Relaxed surfaces of Fe2GeSi (P4/mmm)

Miller indices refer to the conventional cell with roughly a = 2.8 Å, c = 5.7 Å. A slab's termination, or an adsorbate's site, needn't be the most stable one. Unless it was free, the lattice is the bulk crystal's, which may come from another functional.

A (001) slab (12 Fe, 6 Ge and 6 Si atoms), relaxed in r2SCAN:
24
Lattice="3.9439 0 0 0 3.9439 0 0 0 30.9697" pbc="T T F"
Ge 1.972 0 7.306
Fe 0 0 8.592
Fe 1.972 1.972 8.592
Si 0 1.972 9.751
Si 1.972 0 9.905
Fe 0 0 11.261
Fe 1.972 1.972 11.261
Ge 1.972 0 12.683
Ge 0 1.972 12.655
Fe 0 0 14.139
Fe 1.972 1.972 14.139
Si 1.972 0 15.49
Si 0 1.972 15.48
Fe 0 0 16.831
Fe 1.972 1.972 16.831
Ge 1.972 0 18.315
Ge 0 1.972 18.287
Fe 0 0 19.709
Fe 1.972 1.972 19.709
Si 0 1.972 21.065
Si 1.972 0 21.219
Fe 0 0 22.378
Fe 1.972 1.972 22.378
Ge 0 1.972 23.664

A (001) slab (6 Fe, 3 Ge and 3 Si atoms), relaxed in r2SCAN with the first 4 atoms held:
12
Lattice="2.7887 0 0 0 2.7887 0 0 0 29.515" pbc="T T F"
Ge 1.394 1.394 12.68
Fe 0 0 14.135
Si 1.394 1.394 15.485
Fe 0 0 16.835
Ge 1.394 1.394 6.923
Fe 0 0 8.594
Si 1.394 1.394 9.844
Fe 0 0 11.27
Ge 1.394 1.394 18.309
Fe 0 0 19.694
Si 1.394 1.394 21.151
Fe 0 0 22.314

A (110) slab (14 Fe, 7 Ge and 7 Si atoms), relaxed in r2SCAN:
28
Lattice="3.9439 0 0 0 5.6099 0 0 0 25.9716" pbc="T T F"
Ge 1.972 0 6.767
Si 1.972 2.805 7.124
Fe 0 1.439 7.168
Fe 0 4.171 7.168
Ge 0 0 9.004
Fe 1.972 1.443 9.111
Si 0 2.805 9.053
Fe 1.972 4.167 9.111
Ge 1.972 0 11.016
Fe 0 1.45 11.039
Si 1.972 2.805 11.008
Fe 0 4.16 11.039
Ge 0 0 12.986
Fe 1.972 1.453 12.986
Si 0 2.805 12.986
Fe 1.972 4.157 12.986
Fe 0 1.45 14.932
Fe 0 4.16 14.932
Ge 1.972 0 14.956
Si 1.972 2.805 14.963
Fe 1.972 1.443 16.86
Si 0 2.805 16.919
Fe 1.972 4.167 16.86
Ge 0 0 16.968
Fe 0 1.439 18.803
Si 1.972 2.805 18.848
Fe 0 4.171 18.803
Ge 1.972 0 19.205

A (102) slab (14 Fe, 7 Ge and 7 Si atoms), relaxed in r2SCAN:
28
Lattice="2.7887 0 0 0 7.9107 0 0 0 26.0795" pbc="T T F"
Ge 1.394 4.969 6.848
Si 1.394 0.976 7.137
Fe 0 2.94 7.178
Fe 0 6.958 7.233
Fe 0 0.983 9.127
Ge 1.394 3.031 9.069
Si 1.394 6.928 9.08
Fe 0 5.011 9.168
Ge 1.394 1.034 11.07
Fe 0 3.042 11.111
Si 1.394 4.983 11.05
Fe 0 6.926 11.055
Si 1.394 3.018 13.04
Fe 0 4.954 13.005
Ge 1.394 6.973 13.04
Fe 0 1.082 13.075
Si 1.394 1.053 15.029
Fe 0 2.994 14.969
Ge 1.394 5.002 15.01
Fe 0 7.021 15.024
Fe 0 1.025 16.912
Ge 1.394 3.005 17.011
Fe 0 5.053 16.953
Si 1.394 7.019 16.999
Fe 0 6.989 18.847
Fe 0 3.096 18.902
Si 1.394 5.06 18.943
Ge 1.394 1.067 19.232

A (103) slab (28 Fe, 14 Ge and 14 Si atoms), relaxed in r2SCAN:
56
Lattice="5.5775 0 0 0 10.073 0 0 0 25.0119" pbc="T T F"
Ge 1.394 9.194 7.131
Fe 2.832 0.901 7.667
Fe 5.534 0.901 7.667
Si 1.394 2.691 7.888
Si 4.183 2.78 7.912
Fe 0.019 4.604 8.32
Fe 2.77 4.604 8.32
Ge 1.394 6.593 8.426
Ge 4.183 6.614 8.368
Fe 0.003 8.502 9.054
Fe 2.785 8.502 9.054
Si 4.183 0.334 9.393
Si 1.394 0.406 9.417
Fe 0.003 2.316 9.881
Fe 2.786 2.316 9.881
Ge 1.394 4.298 10.212
Ge 4.183 4.316 10.194
Fe 2.79 6.238 10.62
Fe 5.577 6.238 10.62
Si 1.394 8.116 10.887
Si 4.183 8.104 10.916
Fe 0.001 10.04 11.311
Fe 2.788 10.04 11.311
Ge 1.394 1.98 11.77
Ge 4.183 1.977 11.759
Fe 2.794 3.95 12.19
Fe 5.573 3.95 12.19
Si 1.394 5.845 12.502
Si 4.183 5.844 12.51
Fe 0.005 7.74 12.822
Fe 2.784 7.74 12.822
Ge 4.183 9.709 13.242
Ge 1.394 9.712 13.253
Fe 2.79 1.649 13.701
Fe 5.577 1.649 13.701
Si 1.394 3.585 14.096
Si 4.183 3.573 14.125
Fe 0.001 5.451 14.392
Fe 2.788 5.451 14.392
Ge 1.394 7.373 14.818
Ge 4.183 7.391 14.8
Fe 2.792 9.373 15.131
Fe 5.574 9.373 15.131
Si 4.183 1.21 15.595
Si 1.394 1.282 15.619
Fe 2.792 3.187 15.958
Fe 5.574 3.187 15.958
Ge 1.394 5.075 16.644
Ge 4.183 5.096 16.586
Fe 2.808 7.085 16.692
Fe 5.558 7.085 16.692
Si 1.394 8.909 17.1
Si 4.183 8.998 17.124
Fe 0.043 0.715 17.344
Fe 2.745 0.715 17.344
Ge 4.183 2.495 17.881
